Relaxed structures: P42/nmc ZrO2(001) on Cmcm DyCl3(001)

5 cells of ZrO2(001) on 3 of DyCl3(001), with [2-10] along [310]; the film is strained by +3.8% and −0.4% in the plane and −0.4% along its normal. The learned potential PET-MAD placed the film on the substrate, for up to three pairs of terminations. DFT then relaxed up to 6 Å on each side of the interface, with the rest of the substrate held and the rest of the film rigid, and the same atoms of each slab alone.

The interface (45 Cl, 15 Dy, 70 O and 35 Zr atoms), relaxed in r2SCAN+rVV10:
165
Lattice="5.6654 5.8993 0 -5.6654 5.8993 0 0 0 53.76" pbc="T T F"
Cl -1.891 3.868 7.203
Cl 1.886 3.868 7.203
Cl -0.002 9.767 7.203
Cl -3.779 6.902 8.742
Cl -0.002 6.902 8.742
Cl 3.775 6.902 8.742
Dy -0.004 2.907 8.877
Dy -1.892 8.806 8.877
Dy 1.885 8.806 8.877
Cl -1.89 4.179 10.419
Cl 1.886 4.179 10.419
Cl -0.002 10.078 10.419
Cl 0.001 1.736 11.535
Cl -1.887 7.636 11.535
Cl 1.89 7.636 11.535
Dy -1.889 3.03 13.103
Dy 1.889 3.03 13.103
Cl -3.777 4.886 13.103
Cl 0 4.886 13.103
Cl 3.777 4.886 13.103
Dy 0 8.929 13.103
Cl 0 1.742 14.655
Cl -1.889 7.641 14.655
Cl 1.889 7.641 14.655
Cl -1.888 4.157 15.782
Cl 1.888 4.157 15.782
Cl 0 10.056 15.782
Dy 0 2.869 17.334
Cl -3.777 6.913 17.334
Cl 0 6.913 17.334
Cl 3.777 6.913 17.334
Dy -1.888 8.768 17.334
Dy 1.888 8.768 17.334
Cl -1.888 4.157 18.887
Cl 1.888 4.157 18.887
Cl 0 10.056 18.887
Cl 0 1.742 20.014
Cl -1.889 7.641 20.014
Cl 1.889 7.641 20.014
Dy -1.889 3.03 21.566
Dy 1.889 3.03 21.566
Cl -3.777 4.886 21.566
Cl 0 4.886 21.566
Cl 3.777 4.886 21.566
Dy 0 8.929 21.566
Cl 0.064 1.78 23.066
Cl -1.887 7.763 23.144
Cl 1.858 7.892 23.315
Cl -1.608 4.181 24.258
Cl -0.42 10.431 24.371
Cl 1.803 4.27 24.738
Dy 1.767 9.783 25.469
Cl 0.24 7.575 26.143
Cl -2.6 6.307 26.247
Dy -0.132 4.841 26.607
Dy -2.12 9.072 26.603
Cl 0.896 2.438 27.329
Cl -2.276 3.156 27.413
Cl 2.508 5.584 27.547
Cl 0.105 10.585 27.519
O -2.086 8.904 28.749
O -0.164 4.825 28.788
O -3.273 5.709 29.066
O 1.123 8.056 29.078
O 4.614 6.974 29.192
Zr -0.479 2.925 29.743
Zr 4.094 5.24 29.819
Zr 1.767 9.881 29.805
Zr 0.699 6.395 29.924
Zr -2.771 7.42 29.909
O 1.093 2.051 30.7
O -2.246 3.17 30.708
O -0.013 10.196 30.742
O 2.294 5.422 30.752
O -1.118 6.655 30.827
O -0.064 4.078 31.587
O -3.481 5.181 31.663
O 4.451 6.284 31.695
O 1.089 7.513 31.725
O -2.354 8.696 31.668
Zr 1.492 3.09 32.583
Zr -1.876 4.261 32.584
Zr 2.673 6.588 32.645
Zr -0.765 7.783 32.637
Zr 0.39 11.308 32.624
O 0.96 1.331 33.523
O 3.246 8.408 33.534
O 2.101 4.848 33.563
O -1.303 6.033 33.568
O -0.168 9.576 33.564
O -0.168 3.657 34.167
O -3.579 4.839 34.197
O 4.354 6.022 34.214
O 0.969 7.19 34.221
O -2.424 8.367 34.201
Zr -0.736 1.886 35.165
Zr 3.796 4.246 35.165
Zr 0.397 5.426 35.165
Zr -3.002 6.605 35.165
Zr 1.53 8.965 35.165
O 0.964 1.299 36.202
O 2.097 4.838 36.202
O -1.302 6.018 36.202
O 3.231 8.378 36.202
O -0.169 9.557 36.202
O -0.168 3.657 36.744
O -3.567 4.837 36.744
O 4.364 6.017 36.744
O 0.965 7.197 36.744
O -2.434 8.377 36.744
Zr 1.529 3.064 37.782
Zr -1.87 4.244 37.782
Zr 2.662 6.604 37.782
Zr -0.737 7.783 37.782
Zr 0.396 11.323 37.782
O 0.963 1.295 38.783
O 2.096 4.835 38.783
O -1.303 6.015 38.783
O 3.229 8.374 38.783
O -0.17 9.554 38.783
O -0.172 3.655 39.344
O -3.571 4.835 39.344
O 4.361 6.015 39.344
O 0.961 7.195 39.344
O -2.438 8.375 39.344
Zr -0.736 1.886 40.346
Zr 3.796 4.246 40.346
Zr 0.397 5.426 40.346
Zr -3.002 6.605 40.346
Zr 1.53 8.965 40.346
O 0.967 1.307 41.348
O 2.1 4.847 41.348
O -1.299 6.027 41.348
O 3.233 8.386 41.348
O -0.166 9.566 41.348
O -0.167 3.658 41.983
O -3.566 4.838 41.983
O 4.365 6.017 41.983
O 0.966 7.197 41.983
O -2.433 8.377 41.983
Zr 1.522 3.047 42.986
Zr -1.877 4.227 42.986
Zr 2.655 6.587 42.986
Zr -0.744 7.766 42.986
Zr 0.389 11.306 42.986
O 0.972 1.276 43.906
O 2.105 4.815 43.906
O -1.294 5.995 43.906
O 3.238 8.355 43.906
O -0.161 9.534 43.906
O -0.154 3.631 44.686
O -3.554 4.811 44.686
O 4.378 5.991 44.686
O 0.979 7.17 44.686
O -2.421 8.35 44.686
Zr -0.721 1.861 45.564
Zr 3.812 4.221 45.564
Zr 0.413 5.401 45.564
Zr -2.987 6.58 45.564
Zr 1.546 8.94 45.564
O 0.977 1.271 46.511
O 2.11 4.81 46.511
O -1.289 5.99 46.511
O 3.244 8.35 46.511
O -0.156 9.53 46.511

The strained slab of P42/nmc ZrO2(001) alone (70 O and 35 Zr atoms), relaxed in r2SCAN+rVV10:
105
Lattice="5.6654 5.8993 0 -5.6654 5.8993 0 0 0 30.72" pbc="T T F"
O 0.073 4.601 6.598
O -3.327 5.781 6.598
O 4.605 6.961 6.598
O 1.206 8.141 6.598
O -2.193 9.32 6.598
Zr -0.457 2.898 7.446
Zr -3.856 4.078 7.446
Zr 4.075 5.258 7.446
Zr 0.676 6.438 7.446
Zr -2.723 7.617 7.446
O 1.142 2.003 8.328
O -2.257 3.183 8.328
O 2.275 5.543 8.329
O -1.124 6.723 8.328
O 0.009 10.262 8.329
O -0.078 3.988 9.303
O -3.477 5.169 9.303
O 4.455 6.348 9.303
O 1.055 7.528 9.303
O -2.344 8.708 9.303
Zr 1.502 3.045 10.239
Zr -1.897 4.225 10.239
Zr 2.635 6.584 10.239
Zr -0.764 7.764 10.239
Zr 0.369 11.304 10.239
O 0.956 1.295 11.168
O 2.089 4.835 11.168
O -1.31 6.015 11.168
O 3.222 8.375 11.168
O -0.177 9.554 11.168
O -0.181 3.628 11.825
O -3.58 4.808 11.825
O 4.351 5.987 11.825
O 0.953 7.167 11.825
O -2.447 8.347 11.825
Zr -0.747 1.858 12.789
Zr 3.786 4.217 12.789
Zr 0.386 5.397 12.789
Zr -3.013 6.577 12.789
Zr 1.519 8.937 12.789
O 0.954 1.27 13.826
O 2.087 4.81 13.826
O -1.312 5.99 13.826
O 3.22 8.349 13.826
O -0.179 9.529 13.826
O -0.178 3.629 14.368
O -3.578 4.809 14.368
O 4.354 5.989 14.368
O 0.955 7.169 14.368
O -2.444 8.349 14.368
Zr 1.519 3.036 15.406
Zr -1.88 4.216 15.406
Zr 2.652 6.575 15.406
Zr -0.747 7.755 15.406
Zr 0.386 11.295 15.406
O 0.952 1.267 16.407
O 2.085 4.807 16.407
O -1.314 5.987 16.407
O 3.219 8.346 16.407
O -0.181 9.526 16.407
O -0.182 3.627 16.968
O -3.581 4.807 16.968
O 4.35 5.987 16.968
O 0.951 7.167 16.968
O -2.448 8.347 16.968
Zr -0.747 1.858 17.97
Zr 3.786 4.217 17.97
Zr 0.386 5.397 17.97
Zr -3.013 6.577 17.97
Zr 1.519 8.937 17.97
O 0.957 1.279 18.972
O 2.09 4.818 18.972
O -1.31 5.998 18.972
O 3.223 8.358 18.972
O -0.176 9.538 18.972
O -0.178 3.629 19.607
O -3.577 4.809 19.607
O 4.355 5.989 19.607
O 0.955 7.169 19.607
O -2.444 8.349 19.607
Zr 1.512 3.019 20.61
Zr -1.888 4.199 20.61
Zr 2.644 6.558 20.61
Zr -0.755 7.738 20.61
Zr 0.378 11.278 20.61
O 0.961 1.247 21.53
O 2.094 4.787 21.53
O -1.305 5.967 21.53
O 3.228 8.326 21.53
O -0.172 9.506 21.53
O -0.165 3.603 22.31
O -3.564 4.782 22.31
O 4.367 5.962 22.31
O 0.968 7.142 22.31
O -2.431 8.322 22.31
Zr -0.731 1.833 23.188
Zr 3.801 4.192 23.188
Zr 0.402 5.372 23.188
Zr -2.997 6.552 23.188
Zr 1.535 8.912 23.188
O 0.967 1.243 24.134
O 2.1 4.782 24.134
O -1.299 5.962 24.134
O 3.233 8.322 24.134
O -0.166 9.502 24.134
